Relaxed surfaces of K9Y3Si12O32F2 (P-1)

Miller indices refer to the conventional cell with roughly a = 6.8 Å, b = 11.3 Å, c = 11.4 Å, alpha = 87.8°, beta = 89.8°, gamma = 80.5°. A slab's termination, or an adsorbate's site, needn't be the most stable one. Unless it was free, the lattice is the bulk crystal's, which may come from another functional.

A (1-10) slab (6 F, 27 K, 96 O, 36 Si and 9 Y atoms), relaxed in r2SCAN with the first 51 atoms held:
174
Lattice="11.392 0 0 -0.4747 14.1926 0 0 0 33.3909" pbc="T T F"
O 7.823 9.858 14.483
F 11.063 7.364 14.675
O 7.625 1.353 14.829
O 5.787 7.227 14.808
K 2.178 6.665 14.919
O 1.315 3.453 15.007
K 0.04 0.624 15.062
O 3.747 2.331 15.158
K 5.533 4.513 15.231
K 8.571 7.041 15.193
Si 5.006 12.556 15.151
O 8.656 3.758 15.417
O 6.575 12.037 15.37
Si 2.949 10.241 15.533
Si 7.343 10.666 15.828
O 4.076 11.376 15.815
O 1.524 10.815 16.123
O 1.846 13.497 16.107
O 4.89 13.885 16.061
O 3.322 8.867 16.219
O 8.776 11.098 16.502
Si 1.065 3.352 16.635
O 8.88 13.797 16.57
O 10.854 3.45 16.796
O 6.51 9.754 16.811
Y 7.335 0.629 16.91
Y 3.627 0.968 16.904
Si 9.246 3.545 16.938
Y 5.244 7.895 16.907
Si 1.241 12.246 16.876
O 3.977 6.036 17.003
O -0.367 12.341 17.018
O 1.607 1.993 17.244
Si 9.422 12.438 17.179
O 1.711 4.692 17.312
O 7.165 6.923 17.595
O 8.641 2.293 17.707
O 8.963 4.975 17.691
O 5.598 1.906 17.753
O 6.412 4.415 17.999
Si 3.145 5.125 17.986
Si 7.538 5.549 18.281
O 3.912 3.753 18.444
O 1.831 12.032 18.397
K 1.916 8.75 18.621
K 4.954 11.277 18.583
Si 5.481 3.234 18.663
O 6.741 13.46 18.656
K 10.922 0.973 18.752
O 9.172 12.338 18.807
K 8.309 9.125 18.895
K 2.689 2.375 7.76
K 5.42 5.359 7.769
F 0.036 2.786 8.042
O 6.964 7.594 7.966
K 8.783 2.684 8.064
O 5.328 2.881 8.147
O 3.402 8.926 8.366
O 2.434 14.13 8.472
K 0.09 0.21 8.858
K 2.104 11.385 8.868
O 8.739 0.189 8.97
Si 7.867 6.935 9.023
Si 2.876 7.697 9.125
O 7.918 5.4 9.305
F -0.229 11.94 9.314
O 3.731 6.452 9.555
O 1.343 7.638 9.614
Si 5.515 2.505 9.67
K 5.695 9.165 9.721
K 0.065 4.567 9.809
Si 3.398 0.135 9.956
O 7.046 1.98 10.081
O 8.609 7.91 10.057
O 4.498 1.343 10.226
K 8.945 11.89 10.204
Si 7.928 0.572 10.268
O 5.369 3.832 10.648
O 3.434 12.999 10.721
O 2.068 0.667 10.846
O 2.287 3.385 10.771
O 6.565 13.621 10.976
O 9.364 3.647 11.169
Si 1.049 7.508 11.264
O 10.84 7.566 11.358
O 9.06 0.969 11.45
O 0.068 2.132 11.542
Si 1.704 2.096 11.513
Y 7.357 4.644 11.492
Y 3.624 5.049 11.484
Si 9.25 7.664 11.59
O 4.033 10.178 11.565
Y 5.165 12.134 11.671
O 1.623 6.134 11.794
Si 9.875 2.307 11.859
O 1.735 8.831 11.911
O 7.115 10.996 12.099
O 5.597 6.029 12.33
O 8.637 6.373 12.264
O 8.977 9.08 12.351
O 6.443 8.515 12.568
Si 3.17 9.297 12.569
Si 7.532 9.676 12.881
O 3.925 7.908 12.998
K 1.763 12.936 13.048
K 5.412 1.374 13.072
O 2.216 1.963 13.066
Si 5.483 7.363 13.25
O 7.246 3.429 13.253
O 9.727 2.386 13.501
O 3.323 4.37 13.522
K 10.899 5.085 13.495
O 4.684 12.828 13.612
K 8.271 13.342 13.562
F 10.707 12.587 13.684
O 2.714 10.131 13.904
Si 8.263 2.685 14.244
Si 2.706 3.06 14.204
K 10.809 10.009 14.528
F 10.811 8.398 18.655
O 3.166 0.25 18.99
O 4.853 8.567 18.995
O 2.644 5.888 19.369
Si 7.769 12.705 19.648
K 10.886 5.98 19.719
Si 2.18 13.074 19.653
O 7.871 5.684 19.863
K 11.027 10.663 19.995
F 11 3.203 20.088
K 5.473 0.398 20.151
O 5.8 3.034 20.213
O 7.104 11.404 20.27
K 2.061 2.704 20.412
O 0.725 13.32 20.442
Si 5.109 8.348 20.563
O 3.21 12.409 20.684
O 8.359 13.749 20.786
O 6.665 7.839 20.884
Si 2.956 6.123 20.998
O 1.712 9.469 20.979
O 4.172 7.165 21.138
K 8.73 3.065 21.183
O 9.059 9.606 21.183
Si 7.491 6.469 21.266
O 4.971 9.689 21.452
O 1.614 6.861 21.597
O 3.374 4.731 21.661
O 8.954 6.966 21.799
Si 0.537 13.211 22.083
Y 5.314 3.782 22.192
O 6.723 5.407 22.162
Si 1.293 8.418 22.156
Si 9.418 8.494 22.29
Y 7.158 10.389 22.252
Y 3.088 10.686 22.312
O 3.961 1.888 22.406
Si 8.774 13.492 22.359
O 10.4 13.552 22.429
O 5.824 14.031 22.373
O 11.06 8.413 22.493
O 1.818 0.371 22.658
O 1.114 11.891 22.719
Si 3.353 0.583 22.938
O 8.248 12.136 22.981
O 8.711 0.645 23.147
O 6.718 2.389 23.267
Si 7.118 0.871 23.435
O 2.156 8.98 23.387
O 8.537 9.012 23.533
O 5.173 11.588 23.451
Si 5.216 13.15 23.641
O 3.597 13.646 23.773
K 10.548 10.709 24.224
O 6.072 14.107 24.699

A (110) slab (4 F, 18 K, 64 O, 24 Si and 6 Y atoms), relaxed in r2SCAN with the first 43 atoms held:
116
Lattice="11.392 0 0 -0.4449 12.2594 0 0 0 29.5032" pbc="T T F"
Si 3.439 6.835 12.035
O 6.886 3.479 12.082
Si 9.721 2.133 12.347
Si 1.54 1.775 12.373
O -0.063 1.963 12.364
K 5.444 10.012 12.564
O 3.776 12.249 12.575
O 4.387 3.558 12.875
O 7 7.731 13.068
O 7.655 11.497 13.281
Si 5.956 3.506 13.436
O 3.812 6.79 13.57
O 9.116 2.219 13.813
O 2.082 1.669 13.858
K 0.07 11.358 14.033
O 6.072 2.076 14.176
F 0.161 4.719 14.165
O 6.277 4.771 14.348
Y 4.101 0.885 14.601
K 8.799 9.27 14.608
K 9.061 5.022 14.694
Y 5.733 6.937 14.752
K 2.406 8.851 14.809
Y 7.81 0.729 14.902
K 2.668 4.603 14.896
O 5.19 9.102 15.155
F -0.086 9.154 15.339
O 5.394 11.798 15.327
K 0.004 2.515 15.47
O 9.385 12.204 15.645
O 2.35 11.655 15.69
O 7.655 7.083 15.934
Si 5.511 10.367 16.067
O 3.811 2.376 16.223
O 4.466 6.142 16.435
O 7.08 10.316 16.628
O 7.69 1.624 16.928
K 6.023 3.861 16.94
O 0.138 11.911 17.14
Si 9.927 12.099 17.13
Si 1.746 11.74 17.156
O 4.58 10.395 17.421
Si 8.028 7.038 17.469
K 0.24 8.36 7.924
O 4.929 7.817 8.443
K 9.039 6.299 8.744
K 3.132 5.678 8.816
F 0.403 6.111 8.892
Y 3.986 10.011 8.866
O 9.624 8.934 9.198
O 2.177 9.062 9.484
O 7.746 4.259 9.646
Si 5.56 7.92 9.915
O 3.382 11.758 9.921
K 6.07 1.692 10.139
O 4.303 3.63 10.107
O 5.378 9.491 10.24
O 7.062 7.424 10.317
Si 9.833 9.25 10.717
O 6.785 11.634 10.737
O 4.624 7.155 11.019
Si 1.629 9.079 11.004
O 0.042 9.23 11.142
Si 8.022 4.24 11.185
O 9.264 10.638 11.361
Si 2.778 11.812 11.418
O 1.829 0.409 11.521
O 9.132 0.922 11.474
O 9.465 3.526 11.544
Si 3.558 3.845 11.46
K 0.194 5.243 11.493
O 2.147 3.03 11.574
O 2.908 5.362 11.59
O 9.225 8.071 11.714
Si 8.047 11.692 11.704
Si 7.816 7.261 11.78
O 2.096 7.745 11.817
O 8.272 5.707 11.904
O 2.329 10.27 11.867
K 0.186 7.918 17.377
O 3.116 8.152 17.582
Si 3.342 2.22 17.743
O 9.441 6.244 17.736
Si 3.657 6.598 17.701
O 9.082 3.649 17.803
O 2.259 5.8 17.915
O 2.064 3.173 18.039
Si 7.902 10.068 18.008
O 9.326 10.803 17.95
O 2.899 0.666 18.056
O 9.998 1.153 18.086
Si 8.649 2.093 18.102
O 1.992 10.374 18.05
K 5.909 0.353 18.152
O 8.271 8.49 18.188
Si 3.402 9.613 18.225
O 0.014 4.704 18.301
O 6.933 6.257 18.413
Si 9.818 4.872 18.616
O 4.567 2.535 18.828
Si 1.569 4.547 18.768
O 4.458 6.555 19.139
O 7.02 10.522 19.291
O 7.741 2.085 19.481
Si 5.971 6.341 19.722
O 3.839 9.515 19.78
O 9.438 5.008 20.131
Y 6.018 2.935 20.278
O 1.844 4.665 20.308
O 6.025 4.965 20.543
Y 5.735 9.597 20.607
O 6.347 7.617 20.663
K 9.234 7.446 20.786
K 2.319 7.118 20.891
K -0.147 4.605 21.829
F 0.045 7.126 21.86

A (01-1) slab (4 F, 18 K, 64 O, 24 Si and 6 Y atoms), relaxed in r2SCAN with the first 47 atoms held:
116
Lattice="6.8411 0 0 -1.8947 16.3076 0 0 0 30.5644" pbc="T T F"
O 0.755 10.669 12.078
Si 0.815 2.184 12.56
O -0.32 5.975 12.648
O 2.166 12.77 12.557
O 4.622 4.092 12.722
O -0.497 12.826 12.914
Si 2.584 14.33 12.963
Si 0.819 11.954 13.052
K 4.161 1.387 13.315
O 0.319 3.512 13.437
Si 5.956 4.619 13.38
F 4.831 9.598 13.527
O 0.911 0.995 13.648
Y -0.862 14.992 13.562
O 1.353 15.08 13.65
O 3.893 14.294 13.872
K 2.587 4.858 14.523
O 1.105 11.411 14.567
K -0.025 8.276 14.74
O 5.686 5.141 14.913
K 4.205 11.694 14.956
O 2.899 2.259 15.608
O 5.439 1.472 15.83
O -0.961 15.558 15.832
Y 0.812 1.56 15.918
F 1.96 6.955 15.953
O -0.369 13.04 16.042
Si 0.835 11.934 16.1
K 2.63 15.165 16.165
Si 5.973 4.599 16.428
Si 4.207 2.223 16.517
O 0.447 3.727 16.566
O 0.271 10.578 16.832
O 2.169 12.461 16.758
O 4.626 3.782 16.923
Si -0.864 14.369 16.92
O 6.036 5.884 17.402
O 5.802 8.463 17.427
K 2.562 8.81 17.621
O 4.527 10.783 17.586
O 4.629 14.059 17.71
Si -0.928 10.058 17.814
K 2.259 5.321 17.908
O 0.383 14.686 17.942
O 3.908 1.457 17.959
O 1.201 1.271 18.126
Si -0.754 7.164 18.389
O 0.862 9.977 7.617
O 3.516 9.432 7.905
O 5.726 7.323 8.018
K 2.761 6.825 8.102
O -0.464 4.777 8.241
Y 5.697 9.474 8.231
Si 2.2 10.145 8.44
F -0.209 14.943 8.424
O 2.553 11.815 8.604
Si 0.695 3.826 8.726
O 2.167 4.254 8.841
O 5.275 11.714 8.772
Si 3.959 12.511 8.838
O 0.269 2.341 9.044
Si 5.872 6.158 9.085
O 3.855 13.921 9.478
O 5.783 0.18 9.584
K 2.509 0.561 9.587
O 4.53 2.518 9.8
O 4.56 5.838 9.917
Si 5.874 1.738 10.009
O 1.966 9.645 10.012
K 0.471 13.348 10.005
O 0.338 6.364 10.076
O -0.714 9.332 10.339
Si 4.161 15.193 10.529
Y 3.441 4.116 10.856
Si 0.711 9.431 11.058
O -1.309 15.142 11.298
O 6.407 1.844 11.533
O 2.851 15.087 11.505
Si 0.851 6.482 11.627
O 2.119 2.527 11.707
O 2.221 5.731 11.83
K 4.567 11.257 11.79
O 1.039 8.088 11.935
K 4.162 7.661 12.059
Y 3.385 12.413 18.715
Si 2.571 1.413 18.928
O 0.675 7.207 19.086
O -0.427 10.135 19.347
O 4.8 7.054 19.382
K -0.345 3.275 19.462
Si 0.833 14.788 19.518
O 2.147 10.795 19.665
O 2.253 14.11 19.727
O 2.56 2.776 19.789
K 4.277 15.952 19.76
O 2.827 0.104 19.887
O 4.069 4.775 20.54
Si 0.777 10.48 20.455
O 4.653 12.317 20.46
O -0.348 14.257 20.479
O 1.432 4.814 20.944
Si 4.47 6.348 20.881
Si 2.733 3.865 21.055
Y 1.035 7.026 21.237
K 4.26 9.675 21.182
O 0.283 11.818 21.288
Si -0.964 12.932 21.329
F 6.54 1.63 21.373
O 3.223 7.168 21.447
O 0.866 9.211 21.43
O 5.814 6.381 21.748
K 2.777 13.065 22.271
K 1.846 0.791 22.362
O 3.067 3.104 22.394
K 5.652 3.687 22.659
O -1.429 13.425 22.745

A (011) slab (8 F, 36 K, 128 O, 48 Si and 12 Y atoms), relaxed in r2SCAN:
232
Lattice="13.6822 0 0 1.845 15.6579 0 0 0 31.8656" pbc="T T F"
K 11.15 14.609 7.776
O 3.223 13.153 7.892
O 9.096 13.189 7.917
K 2.257 15.499 8.061
K 6.08 13.089 8.39
O 14.37 8.982 8.59
O 7.368 8.855 8.699
O 7.302 4.701 8.829
O 14.196 4.772 8.78
K 11.382 9.473 8.931
K 4.471 9.333 9.062
F 9.602 0.969 9.173
O 11.483 4.634 9.213
O 3.1 6.806 9.19
O 9.879 6.788 9.176
F 2.121 1.073 9.26
Si 6.048 3.964 9.342
Si 12.951 4.051 9.331
O 4.582 4.558 9.252
O 2.236 11.061 9.335
Si 2.83 12.62 9.32
Si 9.328 12.573 9.345
Y 0.934 7.021 9.448
O 8.971 10.935 9.373
Y 7.742 6.911 9.555
Si 14.668 10.095 9.715
Si 7.714 9.994 9.783
Si 11.122 6.152 9.908
O 12.454 7.01 9.914
O 6.127 2.561 10.044
Si 4.235 6.058 9.992
O 10.79 12.756 10.019
O 1.613 13.562 9.988
O 13.019 2.665 10.07
O 5.614 6.818 10.172
O 6.438 10.819 10.249
O 13.372 10.834 10.248
O 4.069 12.696 10.346
K 9.301 3.046 10.421
O 8.219 13.254 10.384
K 2.403 3.091 10.561
O 12.672 0.187 10.814
O 5.717 0.112 10.886
O 1.563 9.049 10.962
O 8.287 9.002 11.064
Si 14.683 14.263 11.309
K 4.389 15.323 11.269
K 11.197 15.303 11.276
Si 6.009 1.607 11.433
Si 12.898 1.661 11.426
O 3.713 5.527 11.469
O 10.769 5.653 11.453
O 8.114 5.983 11.548
O 1.096 6.098 11.47
Si 7.72 14.248 11.531
O 10.82 9.85 11.616
Y 12.006 11.824 11.642
O 4.031 9.797 11.807
O 13.298 13.683 11.814
Y 5.22 11.749 11.879
O 6.344 13.73 12.118
O 4.66 2.168 12.197
O 11.531 2.168 12.192
Si 2.64 9.176 12.2
Si 9.498 9.199 12.168
O 7.324 1.843 12.274
O 0.508 1.881 12.303
Si 2.442 6.143 12.319
Si 9.477 6.153 12.352
O 2.127 14.348 12.523
K 12.815 8.123 12.583
K 5.997 8.069 12.713
O 8.891 14.471 12.671
O 2.853 7.648 12.787
O 9.789 7.695 12.782
K 6.41 4.57 13.164
K 13.121 4.617 13.183
O 13.078 10.733 13.399
O 10.791 12.713 13.396
O 1.958 9.935 13.477
O 8.933 9.976 13.49
O 3.923 12.593 13.549
O 2.313 5.23 13.625
O 6.34 10.658 13.551
O 9.756 0.867 13.724
O 9.499 5.279 13.695
O 2.935 0.859 13.792
Si 11.084 1.744 13.758
Si 4.215 1.805 13.778
Si 2.597 13.421 13.825
Si 9.474 13.468 13.861
Si 14.483 10.909 14.089
O 14.986 12.45 14.112
Si 7.768 10.885 14.177
O 8.227 12.444 14.184
O 12.295 1.018 14.499
Y 0.821 1.066 14.476
Y 7.687 1.1 14.488
O 10.834 3.196 14.522
O 3.864 3.28 14.452
O 5.474 1.196 14.554
K 12.798 14.171 14.586
F 6.738 6.558 14.71
F 13.393 6.597 14.715
K 5.921 14.181 14.679
Si 2.488 4.114 14.781
Si 9.505 4.113 14.823
O 1.166 3.243 14.903
O 8.142 3.296 14.862
O 2.745 14.469 15.051
O 9.673 14.495 15.096
K 4.264 10.55 15.282
K 11.186 10.612 15.269
O 7.792 10.395 15.747
O 14.429 10.452 15.674
K 8.858 7.672 15.891
K 1.723 7.731 15.974
O 2.788 5.007 16.119
O 9.834 4.951 16.192
K 13.077 4.79 16.596
K 6.317 4.852 16.583
O 0.908 0.908 16.77
O 7.836 0.933 16.814
Si 14.758 11.29 17.043
O 2.439 12.106 17.003
O 9.415 12.159 16.962
Si 8.093 11.289 17.084
K 4.66 1.221 17.186
F 3.842 8.845 17.156
F 10.87 8.805 17.15
K 11.465 1.231 17.279
O 13.429 12.206 17.344
O 5.107 14.207 17.311
O 6.717 12.122 17.414
Y 2.894 14.302 17.378
Y 9.759 14.337 17.39
O 11.968 14.384 17.366
O 2.354 2.958 17.682
Si 2.812 4.518 17.688
O 9.277 2.952 17.753
Si 9.78 4.494 17.777
Si 1.107 1.934 18.005
Si 7.984 1.981 18.041
Si 6.365 13.598 18.087
Si 13.179 13.658 18.108
O 7.646 14.544 18.073
O 14.506 14.536 18.141
O 14.763 10.123 18.17
O 8.268 10.173 18.241
O 6.658 2.81 18.317
O 4.24 4.745 18.315
O 1.648 5.427 18.376
O 8.622 5.468 18.389
O 13.471 2.69 18.47
O 11.185 4.669 18.466
K 4.171 10.832 18.702
K 11.142 10.786 18.683
O 14.474 7.708 19.083
O 7.728 7.754 19.078
O 1.69 0.932 19.194
K 4.583 7.333 19.153
O 8.454 1.055 19.342
K 11.448 7.279 19.282
Si 1.103 9.25 19.514
Si 8.139 9.259 19.546
O 10.072 13.521 19.563
O 3.257 13.56 19.592
O 4.237 1.672 19.748
Si 1.083 6.203 19.698
Si 7.941 6.227 19.665
O 5.921 13.234 19.669
O 12.732 13.235 19.674
Y 5.361 3.654 19.986
O 10.965 1.72 20.051
O 6.549 5.606 20.059
Y 12.257 3.579 20.224
O 13.443 5.553 20.25
Si 2.86 1.155 20.334
O 2.466 9.42 20.317
O 9.485 9.304 20.395
O 13.494 9.749 20.412
O 6.868 9.875 20.397
Si 11.365 13.741 20.439
Si 4.572 13.796 20.433
K 6.192 0.079 20.596
K 13.066 0.099 20.589
Si 9.58 1.139 20.557
O 2.294 6.4 20.802
O 9.018 6.354 20.903
O 4.864 15.29 20.979
O 11.591 15.216 21.051
K 8.177 12.311 21.305
K 14.962 12.357 21.444
O 2.362 2.148 21.481
O 6.511 2.707 21.52
O 4.142 4.583 21.617
O 10.891 4.569 21.617
O 4.966 8.584 21.693
O 13.472 2.647 21.846
O 11.244 12.738 21.796
O 4.454 12.842 21.821
O 8.967 1.84 21.877
Si 6.346 9.344 21.874
O 11.809 8.392 21.952
Si 13.14 9.25 21.957
Si 2.866 5.408 22.083
Si 9.595 5.307 22.15
Y 2.839 8.491 22.31
Y 9.647 8.381 22.418
Si 1.253 2.829 22.521
Si 7.751 2.782 22.545
O 8.344 4.342 22.53
O 1.609 4.467 22.493
Si 4.533 11.438 22.524
Si 11.312 11.351 22.534
O 5.998 10.845 22.613
F 8.46 14.33 22.605
O 7.481 8.597 22.676
O 14.384 8.615 22.689
O 12.78 10.768 22.652
F 14.661 14.434 22.692
K 6.11 6.07 22.804
K 12.881 5.929 22.934
O 3.279 10.702 23.036
O 10.067 10.63 23.085
O 3.212 6.547 23.167
O 9.893 6.421 23.276
K 4.501 2.313 23.476
K 10.168 15.561 23.805
O 1.485 2.214 23.949
O 7.357 2.249 23.973
K 13.113 0.793 24.09

A (21-1) slab (8 F, 36 K, 128 O, 48 Si and 12 Y atoms), relaxed in r2SCAN with the first 88 atoms held:
232
Lattice="16.4173 0 0 0.8202 16.4152 0 0 0 28.4783" pbc="T T F"
O 15.328 9.065 11.981
Si 4.345 0.053 12.157
Si 3.301 11.913 12.217
O 2.575 13.405 12.151
O 5.561 3.222 12.264
Si 6.938 4.161 12.323
O 12.031 15.172 12.311
Y 10.439 3.149 12.445
O 12.633 3.801 12.358
K 12.212 6.786 12.404
K 16.34 11.599 12.392
O 8.13 3.111 12.611
Si 2.664 5.183 12.589
Si 16.186 5.78 12.57
K 10.034 13.228 12.719
O 1.308 15.598 12.721
O 3.896 15.603 12.652
O 5.11 8.105 12.759
K 0.79 2.043 12.853
O 13.706 12.396 12.948
O 1.092 4.902 12.985
K 8.782 7.272 12.988
O 9.866 0.974 13.096
O 14.921 4.898 13.055
Si 2.631 14.721 13.137
Si 16.153 15.318 13.118
O 5.363 0.285 13.349
Y 7.557 0.936 13.261
K 2.477 8.902 13.315
K 6.604 13.714 13.303
O 12.435 0.863 13.443
O 6.786 5.328 13.396
Si 11.879 16.339 13.384
Si 13.651 4.032 13.55
Si 15.515 8.588 13.49
O 16.242 7.096 13.556
O 3.489 11.435 13.726
O 3.544 5.353 13.89
O 14.955 0.216 14.016
F 8.261 11.882 13.994
O 16.123 13.982 14.04
K 6.106 10.404 14.061
O 14.223 2.654 14.217
O 14.014 8.38 14.18
O 8.71 15.351 14.261
O 16.403 9.585 14.367
Si 13.673 1.129 14.48
Y 5.296 6.657 14.474
Si 13.336 12.185 14.468
O 10.607 3.729 14.58
O 12.787 10.66 14.73
O 2.703 14.378 14.686
O 12.996 4.935 14.767
K 4.486 2.91 14.886
O 12.055 13.099 14.932
O 11.707 15.748 14.908
F 2.331 1.433 14.953
O 7.049 7.961 15.057
O 7.104 1.879 15.222
O 10.768 6.218 15.391
Si 13.359 9.282 15.397
Si 11.495 4.726 15.457
O 14.575 12.451 15.504
K 8.116 4.412 15.633
O 3.807 7.986 15.552
O 5.229 13.03 15.599
Si 15.951 13.39 15.563
K 4.809 16.015 15.644
Y 3.035 12.378 15.686
Si 11.677 14.412 15.829
Si 8.782 15.008 15.811
O 12.089 8.417 15.892
O 0.726 12.34 15.851
O 13.304 0.918 15.999
K 1.81 6.042 15.959
O 9.501 8.412 15.962
K 9.803 11.272 16.094
K 0.558 0.086 16.229
O 5.482 5.21 16.189
O 10.105 14.131 16.226
O 2.462 10.203 16.337
O 7.517 14.127 16.296
Si 10.824 7.535 16.377
Si 7.929 8.132 16.359
K 14.797 6.528 16.543
Y 16.571 10.165 16.502
K 10.67 1.716 16.555
O 14.377 9.513 16.589
K 4.868 13.383 7.438
O 12.54 8.639 7.642
O 7.376 13.192 7.709
Si 12.718 14.45 7.913
O 10.018 1.905 8.084
O 14.225 10.887 8.105
O 11.407 13.459 8.144
O 16.937 12.029 8.353
F 3.08 14.935 8.375
Si 12.92 10.019 8.499
O 12.604 2.66 8.646
O 6.581 6.083 8.572
K 3.793 0.382 8.72
O 11.561 10.867 8.704
O 7.107 16.373 8.768
K 7.608 2.135 8.857
O 10.589 4.402 8.928
O 14.233 6.846 8.945
Si 12.854 7.629 8.93
Si 11.043 2.759 8.964
Si 15.553 11.47 9.016
Y 4.784 5.194 9.133
O 2.754 5.872 9.082
O 4.181 11.188 9.051
Si 7.847 12.895 9.16
Y 2.011 10.586 9.285
O 9.357 12.155 9.333
Si 10.98 12.331 9.257
O 13.162 15.03 9.33
O 11.615 6.778 9.549
K 0.844 4.088 9.59
O 9.007 6.463 9.58
O 16.21 10.083 9.599
K 0.961 14.427 9.639
O 4.713 3.135 9.692
O 1.836 8.317 9.791
O 13.236 9.034 9.848
K 9.084 9.419 9.802
Si 10.414 5.65 9.912
Si 7.454 6.208 9.907
O 6.814 11.773 9.861
K 13.909 4.35 10.029
Y 15.714 8.085 10.109
O 14.939 12.458 10.113
K 10.694 16.21 10.057
Si 2.775 7.079 10.158
O 4.447 7.336 10.22
Si 5.329 11.201 10.183
O 7.926 14.172 10.214
Si 7.327 15.736 10.193
O 10.803 2.266 10.507
K 13.489 1.081 10.633
F 15.755 2.562 10.708
O 5.638 9.666 10.674
O 11.647 12.608 10.674
O 7.015 4.844 10.766
O 6.974 7.474 10.85
O 5.82 15.613 10.939
O 16.131 6.123 11.018
O 7.452 0.203 11.168
Si 4.338 2.91 11.241
Si 5.515 8.168 11.223
Y 13.524 13.828 11.241
O 2.326 10.958 11.341
O 3.715 1.452 11.517
O 10.335 5.272 11.461
O 4.793 12.01 11.512
O 3.139 3.998 11.554
O 2.534 6.554 11.686
F 10.497 8.681 11.812
O 15.274 15.126 11.806
K 12.456 10.271 11.986
F 16.2 4.651 16.244
O 15.791 14.55 16.639
Si 7.237 1.37 16.723
Si 3.646 9.137 16.653
O 5.011 10.077 16.734
Si 6.256 13.246 16.787
O 8.811 16.332 16.781
O 11.724 4.308 16.995
O 12.572 14.604 17.117
O 7.997 6.747 17.237
K 14.552 3.113 17.343
O 7.496 9.391 17.274
O 5.732 1.206 17.431
O 0.416 8.111 17.397
O 6.851 11.858 17.398
O 8.15 2.4 17.564
Si 5.259 5.011 17.762
Si 6.267 10.356 17.776
O 3.162 12.997 17.827
Y 14.352 15.871 17.848
O 10.974 7.188 17.911
O 5.59 14.149 17.984
O 1.45 1.547 18.064
O 4.629 3.512 18.052
O 3.378 8.541 18.149
K 13.648 12.225 18.203
F 11.199 11.521 18.264
O 4.217 6.069 18.385
O 3.421 15.534 18.415
O 15.435 0.522 18.525
O 6.68 5.019 18.633
O 16.292 11 18.629
Si 5.094 2.095 18.684
Si 4.077 13.999 18.695
Si 7.957 6.146 18.774
O 11.962 0.821 18.939
Y 11.377 5.279 18.899
Si 0.489 7.526 18.872
Si 2.365 0.6 19.031
O 9.162 5.013 18.984
K 0.722 13.976 19.029
O 15.647 6.482 19.105
K 10.653 13.972 19.082
Si 0.134 1.472 19.198
O 1.84 6.713 19.211
Si 3.43 7.263 19.187
O 3.83 1.259 19.292
K 11.846 9.3 19.317
O 5.883 10.28 19.294
O 14.592 14.348 19.342
Y 8.093 3.126 19.521
Si 15.628 9.961 19.604
Si 11.264 1.963 19.737
O 16.073 2.889 19.663
K 3.32 10.845 19.656
O 6.191 2.198 19.841
O 13.142 6.242 19.792
O 11.907 3.383 19.887
O 7.873 7.147 19.948
O 16.619 8.736 19.975
K 6.711 15.757 20.029
O 14.192 10.019 20.139
O 1.233 0.618 20.223
O 9.748 1.86 20.178
O 4.289 13.64 20.211
Si 14.614 6.151 20.32
F 8.487 14.132 20.266
K 6.684 12.472 20.36
O 3.917 7.655 20.608
K 1.016 4.555 20.989
K 6.2 8.46 21.134
O 15.215 5.804 21.679
